Relaxed point defects in GeNi3Si5 (P4/nmm)

Each is one defect in a periodic cell, named by the atoms that it adds and removes. Nearby atoms may have rearranged, and its site needn't be the most stable one. Unless it was free, the lattice is the bulk crystal's, which may come from another functional.

P in place of one Ni atom (Ge10Ni29PSi50), relaxed in r2SCAN:
90
Lattice="-3.84 0 16.3441 0 -7.6799 -16.3441 11.5199 -3.84 -16.3441" pbc="T T T"
Si 9.589 -9.601 -27.141
Ni 7.687 -9.611 -25.802
Si 5.767 -9.602 -24.502
Si 9.608 -9.603 -24.51
Si 11.511 -7.686 -24.511
Si 5.767 -9.597 -21.877
Si 9.588 -9.597 -21.876
Ni 7.678 -9.596 -20.574
Si 5.749 -9.585 -19.226
Si 7.685 -7.665 -19.227
Ni 9.636 -7.652 -17.999
Ni 5.74 -7.636 -17.998
Ge 5.76 -9.579 -16.424
Ge 3.839 -7.68 -16.393
Ge 7.689 -7.683 -16.434
Ge 9.601 -5.757 -16.395
Ni 3.827 -9.606 -14.796
Ni 3.853 -5.768 -14.798
Ni 7.683 -5.762 -14.8
P 7.678 -9.62 -14.347
Si 3.84 -7.687 -13.493
Si 9.599 -5.767 -13.491
Si 5.751 -5.749 -13.493
Si 7.664 -3.862 -13.496
Si 5.589 -9.605 -13.34
Si -0.002 -7.861 -13.336
Si 7.684 -7.524 -13.346
Si 2.09 -5.771 -13.341
Ni 1.955 -7.73 -12.059
Ni 5.729 -7.641 -12.066
Ni 9.553 -3.879 -12.062
Ni 5.763 -3.845 -12.106
Si -0.003 -7.693 -10.794
Si 3.843 -7.682 -10.77
Si 7.686 -7.673 -10.797
Si 1.931 -5.766 -10.796
Si 5.749 -5.743 -10.794
Si 7.659 -3.856 -10.788
Si 3.864 -3.831 -10.794
Ni 0.001 -5.76 -9.496
Ni 7.67 -5.769 -9.458
Ni 3.836 -5.747 -9.459
Si 0.004 -7.674 -8.17
Si 3.838 -7.679 -8.164
Si 1.916 -5.757 -8.167
Si 5.756 -5.76 -8.157
Si 3.841 -3.833 -8.158
Si 7.68 -3.846 -8.159
Ni -1.913 -7.676 -6.858
Ni 1.92 -7.676 -6.859
Ni 5.754 -7.685 -6.855
Ni 1.912 -3.838 -6.859
Ni 5.764 -3.838 -6.849
Si 0.003 -7.678 -5.537
Si 3.836 -7.686 -5.532
Si 1.914 -5.756 -5.54
Si 5.76 -5.759 -5.537
Si -0.004 -3.831 -5.539
Si 3.838 -3.842 -5.54
Si 7.687 -3.827 -5.532
Ni 3.833 -5.765 -4.26
Ni -0.01 -5.75 -4.26
Ni 7.689 -5.745 -4.26
Ni 3.847 -1.925 -4.26
Si -0.004 -7.675 -2.916
Si -1.912 -5.758 -2.883
Si 1.91 -5.734 -2.906
Si 5.761 -5.748 -2.914
Si 0.017 -3.824 -2.908
Si 3.825 -3.844 -2.903
Si 7.671 -3.842 -2.881
Si 1.928 -1.927 -2.903
Ni -1.908 -7.702 -1.648
Ni 1.92 -3.831 -1.611
Ni 5.727 -3.844 -1.644
Ge -1.923 -5.758 -0.083
Ge 7.669 -3.839 -0.075
Ge 1.926 -5.754 -0.042
Ge 0.004 -3.847 -0.042
Ge 3.836 -3.835 -0.038
Ge 1.912 -1.92 -0.039
Ni -0.002 -1.943 1.55
Si 0.019 -3.837 2.851
Si 1.933 -1.942 2.854
Ni -1.874 -3.814 4.277
Si -1.921 -1.927 5.57
Si 1.935 -1.947 5.552
Ni 0.011 -1.917 6.883
Si -1.918 -1.919 8.181
Si -1.915 -1.915 10.803

P in place of one Ge atom (Ge9Ni30PSi50), relaxed in r2SCAN:
90
Lattice="-3.84 0 16.3441 0 -7.6799 -16.3441 11.5199 -3.84 -16.3441" pbc="T T T"
Si 9.599 -9.603 -27.164
Ni 7.681 -9.602 -25.831
Si 5.761 -9.599 -24.514
Si 9.603 -9.602 -24.516
Si 5.754 -9.595 -21.864
Si 9.597 -9.598 -21.869
Ni 7.678 -9.597 -20.578
Si 5.765 -9.597 -19.197
Si 7.673 -7.675 -19.205
Ni 5.746 -7.674 -17.924
Ni 9.599 -7.674 -17.932
Ge 7.679 -7.689 -16.35
Ge 5.755 -9.596 -16.342
Ge 3.833 -7.68 -16.338
Ge 9.596 -5.763 -16.344
Ni 7.683 -9.652 -14.797
Ni 3.84 -9.605 -14.756
Ni 3.84 -5.753 -14.763
Ni 7.679 -5.778 -14.763
Si 5.766 -9.612 -13.488
Si 0.001 -7.685 -13.462
Si 3.841 -7.68 -13.484
Si 7.68 -7.709 -13.502
Si 1.919 -5.769 -13.49
Si 5.76 -5.763 -13.485
Si 9.603 -5.757 -13.491
Si 7.679 -3.85 -13.484
Ni 1.922 -7.68 -12.109
Ni 5.766 -7.69 -12.123
Ni 5.755 -3.835 -12.123
Ni 9.6 -3.844 -12.11
Si 0.002 -7.682 -10.817
Si 3.846 -7.684 -10.822
Si 7.684 -7.682 -10.826
Si 1.923 -5.756 -10.825
Si 5.76 -5.762 -10.831
Si 3.839 -3.841 -10.826
Si 7.678 -3.84 -10.823
Ni 0.003 -5.76 -9.491
Ni 3.843 -5.761 -9.493
Ni 7.678 -5.76 -9.493
Si 0.001 -7.679 -8.172
Si 3.838 -7.679 -8.173
Si 7.679 -7.679 -8.175
Si 1.923 -5.761 -8.172
Si 5.761 -5.759 -8.172
Si 3.839 -3.841 -8.173
Si 7.679 -3.841 -8.172
Ni -1.918 -7.682 -6.853
Ni 1.92 -7.677 -6.851
Ni 5.76 -7.679 -6.857
Ni 1.92 -3.841 -6.854
Ni 5.758 -3.837 -6.852
Si 0 -7.681 -5.517
Si 3.842 -7.675 -5.521
Si 1.918 -5.758 -5.515
Si 5.759 -5.759 -5.524
Si -0.001 -3.842 -5.522
Si 3.84 -3.836 -5.518
Si 7.68 -3.838 -5.526
Ni -0.007 -5.763 -4.222
Ni 3.845 -5.753 -4.222
Ni 7.681 -5.758 -4.236
Ni 3.84 -1.918 -4.212
Si -1.928 -5.76 -2.855
Si 1.92 -5.755 -2.858
Si 5.768 -5.749 -2.856
Si 0.003 -3.838 -2.862
Si 7.679 -3.838 -2.882
Si 1.914 -1.912 -2.854
Si -0.026 -7.676 -2.842
Si 3.863 -3.837 -2.842
Ni 1.931 -3.835 -1.582
Ni -1.968 -7.676 -1.546
Ni 5.806 -3.834 -1.546
Ge -1.917 -5.754 -0.001
Ge 1.919 -5.758 0
Ge 0.001 -3.834 -0.007
Ge 3.847 -3.842 0.005
Ge 1.924 -1.92 0.002
P 0.001 -0.002 0
Ni -0.001 -1.879 1.547
Si 0.001 -3.821 2.842
Si 1.916 -1.915 2.857
Ni -1.92 -3.841 4.213
Si -1.922 -1.926 5.52
Si 1.92 -1.921 5.524
Ni -0.001 -1.922 6.854
Si -1.921 -1.922 8.172
Si -1.916 -1.921 10.823

P in place of one Si atom (Ge10Ni30PSi49), relaxed in r2SCAN:
90
Lattice="-3.84 0 16.3441 0 -7.6799 -16.3441 11.5199 -3.84 -16.3441" pbc="T T T"
Si 9.603 -9.599 -27.169
Ni 7.681 -9.6 -25.842
Si 9.597 -9.599 -24.515
Si 5.759 -9.599 -21.869
Si 9.598 -9.597 -21.867
Ni 7.68 -9.598 -20.571
Si 5.755 -9.593 -19.21
Si 7.678 -7.676 -19.204
Ni 5.76 -7.675 -17.926
Ni 9.598 -7.675 -17.919
Ge 3.841 -7.679 -16.354
Ge 5.764 -9.603 -16.345
Ge 7.679 -7.691 -16.34
Ge 9.6 -5.755 -16.341
Ni 3.842 -9.605 -14.776
Ni 3.85 -5.755 -14.767
Ni 7.674 -5.776 -14.768
Ni 7.685 -9.611 -14.748
Si 5.738 -9.57 -13.48
P 0.001 -7.686 -13.479
Si 3.834 -7.68 -13.487
Si 7.678 -7.693 -13.473
Si 5.763 -5.763 -13.481
Si 9.575 -5.793 -13.477
Si 1.949 -5.731 -13.477
Si 7.689 -3.85 -13.489
Ni 1.912 -7.683 -12.121
Ni 5.755 -7.669 -12.103
Ni 5.77 -3.851 -12.105
Ni 9.613 -3.838 -12.122
Si 0.003 -7.681 -10.794
Si 3.831 -7.679 -10.825
Si 7.678 -7.679 -10.812
Si 1.915 -5.766 -10.819
Si 5.76 -5.76 -10.813
Si 3.848 -3.845 -10.813
Si 7.695 -3.844 -10.825
Ni -0.002 -5.758 -9.481
Ni 3.836 -5.763 -9.487
Ni 7.684 -5.756 -9.486
Si -0.002 -7.679 -8.166
Si 3.839 -7.682 -8.174
Si 7.679 -7.676 -8.169
Si 1.92 -5.76 -8.168
Si 5.761 -5.761 -8.171
Si 3.837 -3.841 -8.17
Si 7.678 -3.836 -8.174
Si 5.765 -1.922 -8.172
Ni -1.924 -7.678 -6.853
Ni 1.921 -7.681 -6.855
Ni 5.759 -7.679 -6.854
Ni 1.919 -3.84 -6.852
Ni 5.761 -3.84 -6.855
Si 0 -7.677 -5.525
Si 3.839 -7.68 -5.523
Si 1.918 -5.759 -5.526
Si 5.757 -5.758 -5.524
Si 0 -3.838 -5.522
Si 3.84 -3.841 -5.524
Si 7.679 -3.84 -5.521
Ni 0.002 -5.757 -4.232
Ni 3.837 -5.761 -4.232
Ni 7.676 -5.76 -4.226
Ni 3.838 -1.918 -4.236
Si 0.003 -7.678 -2.868
Si -1.917 -5.751 -2.864
Si 1.92 -5.755 -2.86
Si 5.754 -5.76 -2.863
Si -0.004 -3.839 -2.86
Si 3.832 -3.837 -2.869
Si 7.677 -3.838 -2.866
Si 1.921 -1.917 -2.867
Ni -1.915 -7.675 -1.6
Ni 1.916 -3.834 -1.582
Ni 5.75 -3.836 -1.6
Ge 7.679 -3.841 -0.057
Ge -1.919 -5.763 0.004
Ge 1.921 -5.759 -0.001
Ge 0 -3.832 0.004
Ge 3.839 -3.843 -0.009
Ge 1.916 -1.915 -0.001
Ni -0.002 -1.92 1.595
Si 0.005 -3.837 2.87
Si 1.947 -1.954 2.863
Ni -1.918 -3.841 4.251
Si -1.916 -1.915 5.525
Si 1.917 -1.922 5.519
Ni 0.003 -1.923 6.861
Si -1.917 -1.921 8.176
Si -1.925 -1.918 10.82
